Relaxed point defects in MoWSe4 (Pm)

Each is one defect in a periodic cell, named by the atoms that it adds and removes. Nearby atoms may have rearranged, and its site needn't be the most stable one. Unless it was free, the lattice is the bulk crystal's, which may come from another functional.

One Se vacancy (Mo12Se47W12), relaxed in HSE06+D3(BJ):
71
Lattice="7.4798 -6.4808 -6.2339 7.4798 6.4808 -6.2339 16.8334 0 0.0046" pbc="T T T"
Se 14.013 -1.619 -10.823
Se 19.649 -1.629 -10.822
Se 25.272 -1.636 -10.807
Se 16.831 0.005 -10.822
Se 22.445 -0.004 -10.817
Se 28.041 -0.002 -10.826
Se 14.021 1.62 -10.827
Se 19.632 1.62 -10.819
Se 25.258 1.62 -10.83
Se 14.974 -3.22 -7.889
Se 20.563 -3.233 -7.909
Se 26.182 -3.231 -7.895
Se 12.176 -1.612 -7.9
Se 23.366 -1.609 -7.897
Se 17.771 -1.53 -7.883
Se 20.486 0.043 -7.877
Se 26.175 0.003 -7.892
Se 15.045 0.052 -7.876
Se 12.167 1.62 -7.904
Se 23.352 1.62 -7.885
Se 15.045 3.188 -7.876
Se 20.486 3.197 -7.877
Se 26.175 3.238 -7.892
W 10.293 -4.861 -6.255
Mo 18.696 -3.226 -6.253
W 15.908 -4.861 -6.246
W 21.504 -4.861 -6.25
Mo 13.093 -3.236 -6.242
Mo 24.303 -3.235 -6.242
W 10.298 -1.616 -6.243
W 15.922 -1.593 -6.226
W 21.491 -1.612 -6.247
Mo 13.107 0.011 -6.247
Mo 24.297 0.002 -6.237
Mo 18.641 0.084 -6.187
W 10.294 1.62 -6.244
W 16.005 1.62 -6.179
W 21.476 1.62 -6.225
Mo 13.107 3.23 -6.247
Mo 18.641 3.156 -6.187
Mo 24.297 3.239 -6.237
W 15.922 4.833 -6.226
W 10.298 4.856 -6.243
W 21.491 4.852 -6.247
Se 9.351 -3.246 -4.588
Se 14.965 -3.237 -4.583
Se 20.562 -3.239 -4.593
Se 6.533 -1.621 -4.589
Se 12.169 -1.611 -4.588
Se 17.792 -1.604 -4.573
Se 9.346 -0.001 -4.584
Se 14.969 0.027 -4.568
Se 20.535 -0.006 -4.569
Se 6.534 1.62 -4.582
Se 12.168 1.62 -4.593
Se 9.346 3.241 -4.584
Se 14.969 3.213 -4.568
Se 20.535 3.247 -4.569
Se 17.775 1.62 -4.469
Se 4.696 -1.629 -1.666
Se 15.886 -1.631 -1.663
Se 7.494 -0.02 -1.655
Se 13.083 -0.007 -1.675
Se 18.702 -0.009 -1.661
Se 4.691 1.62 -1.666
Se 10.288 1.62 -1.674
Se 15.899 1.62 -1.662
Se 10.291 -1.711 -1.649
Mo 5.613 -0.004 -0.008
Mo 11.217 -0.014 -0.019
Mo 16.823 -0.005 -0.008
